Relaxed structures: In3Bi on amorphous SiO2

The learned potential PET-MAD made the oxide and the electrode by melting and quenching. DFT then relaxed the atoms toward forces of 0.1 eV/Å.

A periodic stack of oxide and electrode (Bi11In32O68Si34), relaxed in r2SCAN:
145
Lattice="10.5 0 0 0 10.5 0 0 0 26.4535" pbc="T T T"
Si 5.159 1.409 0.064
Si 2.009 7.644 0.154
O 6.294 8.025 0.222
O 1.532 6.095 0.284
O 3.741 2.087 0.393
Si 4.824 8.769 0.371
O 8.779 9.165 0.364
O 8.061 3.516 0.603
Si 2.544 2.898 1.108
Si 7.68 8.242 1.083
O 6.233 1.697 1.229
O 1.608 8.607 1.402
O 8.481 6.91 1.623
Si 7.572 2.427 1.776
O 1.538 1.94 1.927
O 4.477 8.925 1.935
O 8.675 1.276 2.153
O 3.179 3.972 2.158
O 7.147 8.982 2.41
Si 1.35 9.19 2.918
O 10.27 9.69 2.921
Si 5.642 9.09 3.004
O 7.166 3.098 3.212
Si 8.777 6.534 3.169
Si 9.345 0.463 3.421
O 2.129 0.026 3.48
Si 1.501 1.55 3.501
O 9.976 5.463 3.631
O 5.615 0.03 3.707
Si 3.296 3.952 3.784
O 1.943 7.976 3.842
O 7.398 6.031 3.865
O 5.398 7.872 4.007
O 10.475 1.467 4.065
O 4.782 3.539 4.245
O 9.403 7.646 4.248
O 2.312 2.728 4.292
O 2.97 5.454 4.337
O 8.179 0.076 4.522
Si 6.299 3.123 4.601
Si 2.494 6.901 4.935
Si 6.601 0.182 4.996
Si 10.109 6.371 5.054
O 6.36 1.718 5.446
Si 7.371 5.745 5.481
O 6.884 4.22 5.643
Si 5.329 7.948 5.61
O 1.07 6.539 5.723
O 3.721 7.558 5.849
O 6.018 9.442 5.969
O 8.912 5.877 6.07
O 6.317 6.782 6.185
In 2.93 2.514 8.369
Bi 1.878 10.058 8.629
Bi 8.72 8.547 8.731
In 1.08 4.722 8.825
In 7.327 5.847 9.343
In 8.933 3.427 9.381
Bi 5.902 2.383 9.683
Bi 4.24 5.452 9.718
In 9.802 0.689 9.826
In 0.975 7.416 9.807
In 6.322 9.773 9.938
In 3.875 8.397 10.148
In 3.377 0.857 10.921
In 1.332 2.983 11.248
In 8.898 8.367 11.711
In 6.118 6.68 12.033
Bi 9.151 5.148 12.21
In 7.642 2.164 12.314
In 4.458 3.694 12.29
In 1.803 5.394 12.954
In 1.01 8.22 13.032
Bi 10.322 0.76 13.086
In 6.804 9.895 13.152
Bi 3.754 9.498 13.256
In 2.594 1.942 14.033
In 6.824 4.529 14.177
In 4.259 6.472 14.246
In 5.53 1.81 14.434
In 7.958 7.4 14.513
In 10.248 3.5 14.583
In 2.2 4.652 16.049
Bi 1.128 7.54 16.175
In 10.15 10.419 16.287
In 7.145 9.889 16.355
In 2.795 10.01 16.63
Bi 4.938 7.925 16.849
In 8.119 4.239 16.944
In 3.431 2.253 17.131
In 5.133 4.89 17.107
In 6.405 2.01 17.355
Bi 8.621 7.25 17.368
Bi 0.24 2.823 17.465
In 0.505 5.72 18.781
O 3.101 9.856 20.229
O 3.098 2.215 20.43
O 4.393 4.702 20.445
O 7.614 0.57 20.547
O 4.77 7.453 20.591
O 9.713 9.258 20.7
Si 2.717 0.756 21.044
O 5.573 2.418 21.007
Si 4.283 8.978 20.984
O 5.381 10.191 21.056
O 1.111 0.696 21.193
Si 4.166 3.235 21.152
Si 6.277 1.022 21.372
Si 4.682 6.013 21.408
Si 8.371 9.914 21.402
Si 0.143 10.073 21.809
O 7.31 8.867 22.066
O 5.985 5.548 22.34
O 3.404 6.077 22.424
O 9.31 0.205 22.525
O 3.476 0.754 22.511
O 3.709 8.71 22.483
O 3.627 3.536 22.674
O 6.829 1.257 22.893
O 0.933 9.158 22.872
Si 3.339 4.9 23.55
Si 3.871 9.98 23.467
Si 6.707 8.762 23.592
O 5.455 9.814 23.893
Si 6.056 5.762 23.999
O 6.049 7.372 24.009
O 1.918 4.964 24.328
Si 7.17 1.757 24.391
O 8.169 3.032 24.399
O 8.087 8.9 24.412
O 4.637 5.138 24.538
Si 1.189 9.414 24.453
O 2.699 10.04 24.602
O 7.288 5.278 24.976
O 5.746 2.037 25.133
O 10.433 10.252 25.06
O 1.2 8.037 25.261
O 7.963 0.731 25.363
Si 8.876 9.914 25.388
O 9.93 4.755 25.538
Si 8.386 4.164 25.55
Si 1.069 4.878 25.736
O 3.609 7.856 26.26
O 4.937 10.31 26.342
O 1.611 3.54 26.43

A periodic stack of oxide and electrode (Bi11In32O68Si34), relaxed in r2SCAN:
145
Lattice="10.5 0 0 0 10.5 0 0 0 27.3164" pbc="T T T"
O 1.7 6.589 0.115
O 3.917 0.707 0.236
O 2.945 4.284 0.755
O 5.565 9.274 1.011
Si 6.958 8.481 1.146
O 10.318 8.258 1.223
Si 0.796 6.983 1.411
O 8.11 9.551 1.502
Si 4.517 10.407 1.477
O 10.45 5.617 1.666
O 10.333 0.293 2.113
O 1.964 2.036 2.069
O 3.261 9.594 2.109
Si 2.71 3.503 2.179
Si 9.571 9.365 2.161
O 6.803 7.338 2.321
O 5.242 1.014 2.418
O 10.168 3.008 2.554
Si 0.525 1.615 2.749
O 1.722 7.458 2.672
Si 0.148 4.537 2.863
O 4.089 3.267 2.984
O 4.25 7.279 3.027
O 1.755 4.428 3.114
Si 3.007 8.331 3.087
Si 5.737 7.671 3.492
Si 4.826 1.981 3.639
O 9.333 8.79 3.671
O 5.857 9.309 3.797
O 9.927 5.259 4.083
O 0.766 1.167 4.308
O 6.069 2.594 4.502
O 3.893 1.106 4.633
O 2.898 9.007 4.56
O 8.799 2.603 4.761
O 7.534 4.861 5.149
O 5.998 7.346 5.09
Si 7.337 3.221 5.238
Si 9.112 8.677 5.279
Si 9.058 5.469 5.409
Si 6.117 8.989 5.4
Si 3.472 10.26 5.437
O 9.133 7.082 5.724
Si 0.649 0.525 5.799
O 7.662 9.294 5.793
O 10.264 9.651 5.905
O 4.869 9.717 6.18
O 2.17 0.205 6.331
Si 9.319 2.813 6.333
O 9.755 4.407 6.494
O 10.416 1.695 6.719
O 7.712 2.785 6.822
Bi 2.621 6.422 8.098
In 5.072 4.43 8.712
In 5.206 7.818 9.042
In 8.096 6.97 9.153
In 2.293 3.068 9.344
In 0.108 5.329 9.541
In 6.119 1.416 10.044
Bi 0.967 8.477 10.154
In 8.324 3.341 10.541
Bi 0.099 1.181 10.714
Bi 3.435 0.214 10.84
Bi 7.997 9.802 11.107
In 3.241 6.389 11.181
In 6.608 5.647 11.387
Bi 4.438 3.43 11.78
In 5.274 8.493 11.923
In 9.418 7.036 12.028
Bi 1.165 4.115 12.202
In 1.537 8.76 13.233
In 8.565 4.296 13.43
In 7.573 1.442 13.533
In 0.446 0.991 13.72
In 3.795 0.621 13.832
In 5.924 6.356 14.228
Bi 2.703 6.195 14.493
In 9.062 9.287 14.49
In 6.084 9.411 14.713
In 4.533 3.631 14.872
In 10.078 6.554 15.075
In 2.117 2.222 15.661
In 3.165 9.015 15.82
In 10.294 3.853 16.138
In 6.113 1.615 16.204
In 9.128 1.288 16.27
In 7.337 4.388 16.31
In 7.669 7.394 16.539
In 4.754 6.42 17.18
In 1.793 5.705 17.397
In 0.689 8.454 17.494
Bi 5.397 9.667 17.83
Bi 2.371 0.43 18.022
In 3.845 3.386 17.955
Bi 8.677 9.688 18.287
O 0.445 3.579 20.089
O 2.673 2.578 21.12
O 8.758 4.738 21.133
O 6.275 6.117 21.096
O 5.16 1.339 21.184
Si 1.067 2.539 21.243
O 0.565 0.997 21.305
Si 10.36 4.564 21.296
O 0.343 8.725 21.335
O 0.464 6.055 21.607
Si 4.15 2.546 21.733
O 4.846 3.983 21.69
Si 7.755 5.844 21.781
O 8.64 7.193 21.914
Si 10.25 7.423 22.127
Si 0.482 10.134 22.179
Si 5.542 5.28 22.34
O 0.443 3.513 22.429
Si 5.158 0.676 22.694
O 4.441 9.729 22.82
O 7.016 5.13 23.092
O 1.811 9.999 23.107
O 9.609 10.132 23.081
O 4.122 1.87 23.236
O 4.448 5.937 23.308
O 6.55 0.735 23.514
O 10.412 7.782 23.733
Si 3.165 9.487 23.825
O 3.088 7.928 24.251
Si 9.486 9.024 24.295
O 0.249 1.969 24.622
O 8.048 8.328 24.563
Si 4.131 6.755 24.674
Si 6.672 0.853 25.143
O 5.532 7.437 25.141
O 3.475 10.334 25.156
O 8.158 1.405 25.531
Si 6.802 8.319 25.604
O 9.929 9.96 25.571
Si 9.765 1.101 25.652
O 5.389 1.705 25.673
O 3.479 5.745 25.781
O 6.427 9.882 25.767
O 2.683 2.207 25.865
Si 1.123 2.626 25.885
Si 3.881 1.138 26.017
O 1.22 4.243 26.113
Si 2.346 5.206 26.841
O 0.082 1.805 26.926
O 7.268 7.759 27.051

A periodic stack of oxide and electrode (Bi11In32O68Si34), relaxed in r2SCAN:
145
Lattice="10.5 0 0 0 10.5 0 0 0 27.6369" pbc="T T T"
Si 2.351 5.339 0.117
Si 0.916 9.559 0.322
O 10.458 2.108 0.535
Si 10.173 6.641 0.566
O 0.83 5.502 0.688
O 0.33 8.106 0.654
O 5.885 8.424 1.015
O 3.227 4.48 1.206
Si 3.344 2.844 1.306
O 9.007 6.612 1.674
O 0.942 10.465 1.667
Si 0.621 1.544 1.922
O 4.638 2.238 2.07
O 2.026 2.331 2.105
O 6.5 0.27 2.346
Si 6.193 9.148 2.409
Si 5.679 1.501 3.071
Si 8.615 7.144 3.139
O 7.473 8.334 3.08
O 4.708 9.061 3.107
O 10.109 1.729 3.182
O 6.542 2.69 3.757
O 8.079 5.843 3.936
O 10.048 7.504 3.877
Si 3.985 9.963 4.248
O 2.488 0.164 4.269
O 4.96 0.76 4.343
Si 9.788 2.188 4.724
O 9.825 3.828 4.711
O 3.909 4.782 5.088
Si 8.786 5.017 5.143
O 1.551 5.871 5.173
Si 0.306 6.948 5.22
Si 6.937 2.869 5.337
O 8.287 1.862 5.372
O 3.844 8.869 5.429
O 0.476 1.462 5.592
Si 2.005 0.896 5.682
O 7.534 4.291 5.85
O 0.99 8.274 5.843
O 2.984 2.176 5.921
O 9.631 6.117 6.01
Si 3.969 3.452 6.11
Si 2.887 5.658 6.102
O 5.503 2.854 6.174
Si 2.511 8.62 6.338
O 2.217 10.199 6.822
O 3.012 7.109 6.897
O 3.14 4.433 7.232
Bi 9.52 8.945 9.173
In 7.702 2.805 9.417
Bi 8.395 5.789 9.391
In 6.458 9.459 9.366
Bi 4.849 1.638 9.68
In 5.349 6.715 9.711
In 3.588 4.434 9.956
In 10.102 1.264 10.224
Bi 0.52 4.375 10.359
In 1.189 7.356 10.52
In 3.505 9.245 10.68
In 8.538 9.079 11.966
Bi 7.451 5.368 12.235
In 5.775 0.193 12.34
In 5.618 3.086 12.271
In 8.35 1.786 12.637
In 5.926 7.847 12.642
Bi 1.342 0.368 12.731
In 3.203 6.823 12.961
Bi 2.857 3.752 13.138
In 10.385 5.044 13.242
In 0.456 8.058 13.555
In 3.817 0.861 14.381
In 0.056 2.421 14.572
In 8.494 9.891 14.81
In 7.354 2.899 15.283
In 5.843 8.468 15.466
In 9.208 6.574 15.634
In 3.495 4.955 15.806
Bi 2.694 8.012 15.953
In 6.318 5.636 16.088
In 6.63 0.47 17.132
In 10.41 8.849 17.092
Bi 2.703 0.599 17.155
In 1.564 3.263 17.203
Bi 9.612 1.174 17.268
In 4.981 2.819 17.272
In 9.126 4.245 17.428
In 0.987 6.05 17.76
In 7.585 7.869 18.048
In 4.742 9.011 18.267
In 3.843 6.151 18.645
Bi 6.611 4.852 18.986
O 7.431 1.367 20.384
O 9.84 2.57 20.737
O 9.96 10.392 20.888
Si 8.987 1.207 21.019
O 10.494 7.679 21.147
O 0.559 4.928 21.432
Si 6.771 1.257 21.922
Si 10.245 3.583 21.928
Si 10.23 9.121 21.899
O 5.801 10.443 21.899
Si 0.553 6.44 22.074
O 8.312 1.199 22.526
O 2.03 6.895 22.6
O 8.937 4.145 22.737
O 8.839 9.005 22.713
O 5.96 2.323 22.877
O 3.771 8.877 22.921
O 1.064 9.303 22.863
O 0.549 2.663 23.019
Si 5.121 9.719 23.206
O 10.058 6.402 23.361
Si 2.299 8.32 23.359
O 6.354 8.802 23.769
Si 9.322 5.104 23.996
Si 7.947 9.111 24.039
O 4.704 0.443 24.204
Si 5.319 1.954 24.346
Si 0.437 2.81 24.639
O 8.049 0.041 24.768
O 4.251 3.039 24.881
O 10.457 4.345 24.884
O 8.024 5.523 24.852
O 2.283 8.087 24.975
O 8.567 8.077 25.087
O 1.836 2.327 25.256
O 9.874 1.937 25.468
O 6.395 1.872 25.551
Si 8.16 6.763 25.894
Si 3.063 3.054 25.984
Si 7.265 0.615 26.055
O 4.551 8.308 26.249
O 2.54 4.54 26.352
Si 2.978 8.131 26.447
O 6.799 7.1 26.672
O 6.466 9.871 26.658
O 9.414 6.388 26.818
Si 9.802 1.28 26.937
O 10.48 10.312 26.88
Si 5.934 8.419 27.051
O 8.227 1.137 27.234
O 2.382 9.372 27.303
O 3.423 2.315 27.393
O 2.831 6.827 27.392

A periodic stack of oxide and electrode (Bi11In32O68Si34), relaxed in r2SCAN:
145
Lattice="10.5 0 0 0 10.5 0 0 0 26.6897" pbc="T T T"
O 6.269 4.964 0.143
Si 7.541 3.964 0.189
Si 4.735 5.398 0.449
O 0.32 2.783 0.649
O 8.912 4.698 0.637
O 2.888 2.039 0.666
O 8.834 9.528 1.014
O 0.914 5.305 1.218
O 7.319 2.766 1.266
Si 10.269 4.158 1.325
O 4.602 6.796 1.265
Si 3.586 8.055 1.273
O 4.107 4.266 1.41
Si 3.715 2.772 1.838
O 2.147 7.584 1.844
O 9.984 7.367 1.95
O 5.048 1.898 2.086
Si 0.906 6.619 2.176
O 4.192 9.233 2.194
Si 9.31 8.77 2.363
Si 6.539 2.277 2.603
O 9.977 3.968 2.917
O 2.717 2.897 3.102
O 10.452 9.502 3.249
O 7.971 8.664 3.264
O 7.379 1.095 3.382
O 6.337 3.442 3.73
O 0.903 6.064 3.712
O 7.215 6.149 3.684
O 0.586 1.396 3.838
Si 4.461 9.398 3.763
O 4.887 0.397 4.214
Si 0.065 4.761 4.218
Si 7.043 7.718 4.16
O 5.551 8.298 4.227
Si 1.751 2.43 4.296
Si 0.093 0.003 4.506
O 3.055 9.266 4.559
Si 7.805 0.919 4.974
O 1.066 3.734 4.977
O 9.151 0.117 5.19
O 9.332 5.208 5.17
Si 7.824 5.776 5.185
O 2.639 1.554 5.316
Si 6.553 3.294 5.34
O 7.92 2.433 5.551
Si 2.663 10.445 5.63
O 7.661 7.349 5.665
Si 5.184 0.784 5.788
O 1.077 10.085 5.753
O 6.69 0.176 5.921
O 5.326 2.405 5.96
O 6.818 4.758 5.959
O 3.99 0.028 6.633
In 9.49 7.449 8.422
In 10.241 0.016 8.926
In 0.944 3.156 8.902
Bi 4.336 3.927 9.214
In 6.156 6.564 9.356
In 4.904 9.29 9.615
Bi 8.635 4.546 10.058
Bi 1.905 8.367 10.464
In 5.54 1.53 10.564
In 2.136 5.339 10.625
In 8.382 1.623 10.652
Bi 7.996 8.887 10.78
Bi 2.397 1.217 10.855
In 9.949 6.763 11.589
In 5.765 4.543 11.759
In 4.605 7.226 11.896
In 0.464 3.208 12.125
In 10.45 10.483 12.14
In 4.716 10.081 12.764
In 8.34 4.575 13.292
Bi 4.404 2.578 13.576
In 2.648 5.083 13.567
In 7.726 1.6 13.789
In 1.821 8.115 13.832
Bi 7.204 8.828 14.421
In 9.725 7.021 14.597
In 4.761 6.884 14.891
In 10.099 10.085 14.951
In 0.25 3.596 15.145
In 3.507 9.819 15.488
In 6.266 4.072 15.834
In 2.825 4.771 16.64
Bi 8.491 2.095 16.748
In 7.349 6.586 16.703
In 6.158 10.451 16.726
Bi 1.448 1.33 16.768
In 4.347 2.217 16.948
Bi 10.246 5.716 17.229
In 1.179 8.484 17.339
In 3.848 7.408 17.63
In 9.076 9.572 17.851
Bi 6.428 8.396 18.881
In 3.585 10.255 18.962
O 4.918 3.965 19.668
O 2.604 2.236 20.635
O 7.469 3.202 20.664
O 10.307 3.225 20.719
Si 3.701 3.507 20.722
Si 6.052 3.998 20.913
O 2.391 4.533 20.881
O 9.007 1.01 21.134
Si 1.379 3.244 21.205
O 10.424 9.099 21.202
Si 8.87 2.629 21.315
O 6.414 5.51 21.395
O 8.641 6.918 21.539
O 4.87 3.363 21.911
Si 9.738 10.382 22.024
Si 9.605 8.039 22.18
Si 7.379 6.332 22.403
O 1.271 3.008 22.803
O 8.7 2.9 22.9
O 8.773 9.327 22.851
O 0.237 0.577 23.094
O 6.753 7.62 23.154
O 10.485 7.279 23.306
O 2.211 5.228 23.602
O 7.879 5.32 23.554
Si 1.226 4.028 24.038
Si 8.65 4.006 24.08
O 3.36 7.482 24.108
O 5.081 9.478 24.244
O 10.188 4.402 24.394
Si 6.41 8.495 24.469
Si 0.499 0.142 24.64
O 1.163 9.173 24.646
Si 2.743 6.158 24.794
Si 0.419 7.742 24.808
Si 4.227 8.389 25.118
O 7.859 3.427 25.368
O 1.907 3.55 25.41
O 7.451 9.304 25.36
O 9.616 0.126 25.466
O 1.456 1.101 25.464
O 1.382 6.679 25.533
O 5.587 7.518 25.499
O 9.622 7.962 25.737
O 3.8 5.495 25.81
Si 8.864 9.351 26.101
Si 1.615 2.358 26.444
O 3.428 8.712 26.48

A periodic stack of oxide and electrode (Bi11In32O68Si34), relaxed in r2SCAN:
145
Lattice="10.5 0 0 0 10.5 0 0 0 27.2403" pbc="T T T"
Si 0.87 6.045 0.187
O 1.494 1.771 0.395
Si 0.546 3.105 0.583
O 7.632 9.605 0.646
O 4.78 8.043 0.665
O 1.078 4.593 0.891
O 1.054 9.697 0.885
O 0.429 7.153 1.291
Si 5.771 5.099 1.433
O 4.283 5.714 1.645
O 7.026 6.201 1.558
O 9.98 2.845 1.788
Si 1.156 8.46 1.939
Si 4.135 7.319 1.955
O 2.668 7.949 2.215
Si 7.697 10.007 2.18
O 6.416 0.528 2.313
O 9.149 0.155 2.514
O 6.341 4.305 2.775
Si 7.486 5.51 2.995
O 9.001 4.954 3.075
Si 9.78 3.545 3.244
O 7.458 8.791 3.223
O 5.005 7.536 3.271
O 0.472 8.999 3.325
Si 5.727 0.667 3.743
Si 10.254 10.423 3.699
O 0.947 1.053 3.853
O 4.404 1.563 3.951
O 0.75 3.661 3.969
Si 6.317 7.996 4.115
O 8.903 2.62 4.243
O 7.173 6.51 4.216
O 5.397 9.697 4.41
O 6.84 1.27 4.739
Si 1.159 2.35 4.861
O 9.408 0.118 5.096
Si 3.953 1.609 5.539
O 2.611 2.487 5.54
Si 9.156 1.684 5.569
O 5.99 7.993 5.76
O 3.795 0.092 6.082
O 0.111 2.194 6.103
Si 5.097 9.446 6.184
Si 6.576 1.375 6.342
O 5.192 2.267 6.44
In 5.803 5.678 6.486
O 8.053 1.912 6.761
O 6.286 10.391 6.896
In 4.104 8.333 8.336
Bi 3.218 5.607 8.913
Bi 10.485 6.277 9.107
Bi 7.214 6.47 9.336
In 2.613 2.458 9.463
Bi 2.611 9.954 10.294
In 6.348 9.212 10.594
Bi 7.079 1.569 10.667
Bi 10.065 0.47 10.909
Bi 0.07 3.747 10.918
In 4.866 6.146 11.349
In 1.871 7.147 11.313
In 9.157 7.992 11.407
In 7.696 4.501 11.59
In 4.389 1.149 12.046
In 2.994 3.777 12.335
In 5.166 8.61 13.176
Bi 0.562 1.726 13.633
In 5.626 4.435 13.729
In 1.099 5.656 13.673
In 7.901 1.758 13.804
In 8.738 6.406 13.916
In 2.957 0.011 14.4
In 3.041 7.616 14.913
Bi 0.122 8.833 15.21
Bi 7.243 9.522 15.237
In 5.197 1.807 15.273
In 6.116 6.624 15.641
In 3.276 4.713 15.727
In 0.108 4.302 16.114
In 7.649 3.888 16.161
In 10.082 1.437 16.674
In 2.566 2.077 16.682
In 4.647 9.438 16.891
In 8.739 6.715 17.085
In 1.252 6.733 17.382
In 7.223 1.073 17.608
In 1.737 9.875 17.916
In 4.112 6.748 17.993
In 5.232 4.034 18.144
In 9.238 9.433 18.277
Bi 4.557 1.211 18.915
O 8.956 4.234 19.963
O 0.846 5.57 20.322
O 0.895 2.838 20.367
Si -0.001 4.18 20.602
O 2.073 0.416 21.344
O 2.107 8.053 21.377
Si 8.361 4.577 21.501
Si 1.541 6.483 21.542
Si 1.178 1.788 21.611
O 8.262 6.191 21.626
O 9.214 8.622 21.681
O 10.187 1.055 21.796
O 2.685 5.432 22.05
O 7.028 3.866 22.069
O 9.83 4.126 22.138
Si 1.979 9.498 22.205
Si 9.673 10.075 22.344
O 0.304 6.677 22.544
Si 9.264 7.169 22.461
O 1.959 2.827 22.692
O 4.479 3.607 22.919
Si 2.935 4.145 23.044
O 0.559 9.558 23.031
O 8.273 10.398 23.055
Si 6.046 3.335 23.282
O 3.041 9.681 23.408
O 6.399 1.752 23.523
O 8.807 7.011 23.999
Si 7.681 0.946 24.112
O 8.9 1.976 24.455
O 2.705 4.899 24.502
O 6.381 4.093 24.657
O 2.164 7.665 24.697
Si 2.619 9.239 24.921
Si 2.889 6.317 25.307
O 7.412 0.099 25.465
O 4.459 6.689 25.515
Si 8.981 6.748 25.588
O 1.58 10.268 25.658
O 3.957 9.27 25.813
O 6.412 8.297 25.891
Si 9.205 2.197 26.029
Si 7.027 4.27 26.128
O 7.891 5.637 26.054
O 8.915 8.278 26.148
O 10.374 6.139 26.153
O 10.365 3.264 26.348
Si 4.898 8.051 26.303
Si 7.631 9.242 26.343
O 7.848 2.923 26.577
O 9.818 0.788 26.658
O 2.344 6.288 26.825
Si 0.882 0.361 27.019
O 5.846 4.385 27.234

A periodic stack of oxide and electrode (Bi11In32O68Si34), relaxed in r2SCAN:
145
Lattice="10.5 0 0 0 10.5 0 0 0 25.3465" pbc="T T T"
Si 6.463 5.219 0.259
O 8.854 3.002 0.448
Si 3.72 6.354 0.407
O 2.856 5.02 0.794
O 5.231 6.045 0.837
Si 3.908 0.657 0.899
Si 0.224 7.516 0.898
O 5.255 10.216 0.869
O 7.841 10.385 0.934
O 0.493 5.922 0.998
O 9.107 7.7 0.95
O 3.288 7.666 1.218
O 2.63 10.237 1.245
O 0.798 3.248 1.258
O 7.656 5.397 1.349
Si 1.441 4.734 1.528
Si 9.805 2.748 1.731
O 4.016 1.814 2.044
Si 8.273 6.751 1.966
Si 2.547 8.835 2.03
O 0.986 8.361 2.076
O 9.665 1.188 2.259
Si 8.171 0.49 2.393
O 7.219 1.766 2.65
O 7.076 7.583 2.658
O 9.316 3.728 2.921
O 1.542 4.783 3.148
O 9.416 6.466 3.068
O 5.524 3.631 3.377
O 3.322 9.156 3.441
Si 4.329 2.462 3.511
O 7.83 9.907 3.578
Si 6.628 2.523 3.949
O 3.331 6.662 3.871
Si 7.184 8.454 4.016
O 2.955 2.87 4.263
Si 4.016 8.072 4.447
O 5.364 1.563 4.471
Si 9.31 3.74 4.538
Si 1.745 3.924 4.512
Si 9.552 6.704 4.647
O 5.626 8.383 4.6
O 7.894 2.954 4.899
O 0.326 3.194 4.921
O 0.607 7.112 4.983
O 8.334 7.767 5.003
Si 2.191 6.639 5.111
O 9.204 5.215 5.225
O 2.131 5.082 5.608
O 3.092 7.859 5.843
Bi 0.6 10.451 7.956
In 9.144 4.562 8.148
In 7.529 7.109 8.198
In 1.379 2.968 8.487
In 6.01 9.693 8.542
Bi 5.455 4.86 8.636
In 3.14 8.672 8.927
In 8.762 1.749 8.96
In 0.039 7.227 9.078
In 2.606 5.648 9.32
In 5.846 2.03 9.773
In 8.679 9.486 9.925
In 1.168 0.128 10.771
Bi 5.675 7.045 10.826
In 10.439 4.64 10.934
In 7.476 4.474 11.001
In 5.045 10.156 11.431
Bi 2.715 2.584 11.488
In 9.34 1.823 11.955
In 10.063 7.842 12.243
In 2.26 5.699 12.448
Bi 2.595 8.73 12.613
In 6.316 2.156 12.872
In 4.938 4.735 12.867
Bi 7.6 9.593 13.241
In 7.11 6.548 13.878
In 3.67 0.974 13.965
In 1.048 2.839 13.986
In 0.162 10.383 13.979
Bi 9.996 5.642 14.426
In 8.396 2.872 14.847
In 3.548 6.007 15.466
In 2.227 8.555 15.831
In 5.922 4.147 15.967
Bi 7.385 0.109 16.132
In 5.683 7.941 16.18
Bi 2.966 3.24 16.402
Bi 4.078 0.103 16.729
In 0.035 2.413 16.931
In 8.57 7.527 17.035
Bi 10.403 9.949 16.996
In 1.017 5.851 17.263
In 8.617 4.678 17.415
O 7.371 10.253 19.546
O 9.263 1.624 19.84
O 1.651 1.92 19.995
O 6.511 7.413 19.982
O 4.272 2.648 20.227
O 6.828 2.428 20.258
Si 7.799 1.136 20.393
Si 6.915 8.926 20.429
O 1.265 5.797 20.515
Si 0.133 1.985 20.632
O 5.704 4.876 20.661
Si 5.605 3.265 20.93
Si 2.924 2.222 21.002
O 10.466 3.507 21.244
Si 6.344 6.276 21.204
O 5.865 9.623 21.516
Si 1.192 4.521 21.597
O 8.068 8.742 21.611
O 0.215 0.823 21.732
O 2.988 7.423 21.738
O 2.474 3.563 21.815
O 7.791 5.836 21.827
Si 1.497 6.843 21.785
O 7.798 0.762 22.005
O 3.264 1.014 22.033
O 0.532 8.09 22.127
O 5.44 7.049 22.323
O 5.454 3.011 22.548
Si 7.198 9.819 22.513
O 1.228 5.594 22.847
Si 4.059 7.675 22.925
Si 0.165 0.629 23.309
Si 3.157 0.216 23.443
O 7.832 3.018 23.37
Si 8.361 5.904 23.35
O 3.893 9.252 23.39
Si 10.238 8.342 23.525
O 9.035 7.316 23.613
O 9.675 9.877 23.635
O 1.589 0.073 23.794
O 9.451 4.77 23.833
O 10.288 2.081 23.917
Si 6.33 2.791 23.892
O 6.875 9.447 24.045
Si 9.175 3.218 24.221
O 3.675 6.73 24.185
O 7.034 5.868 24.255
O 6.334 1.324 24.515
O 3.706 1.129 24.695
O 0.712 8.062 24.8
O 5.966 3.744 25.158
Si 6.572 10.449 25.295
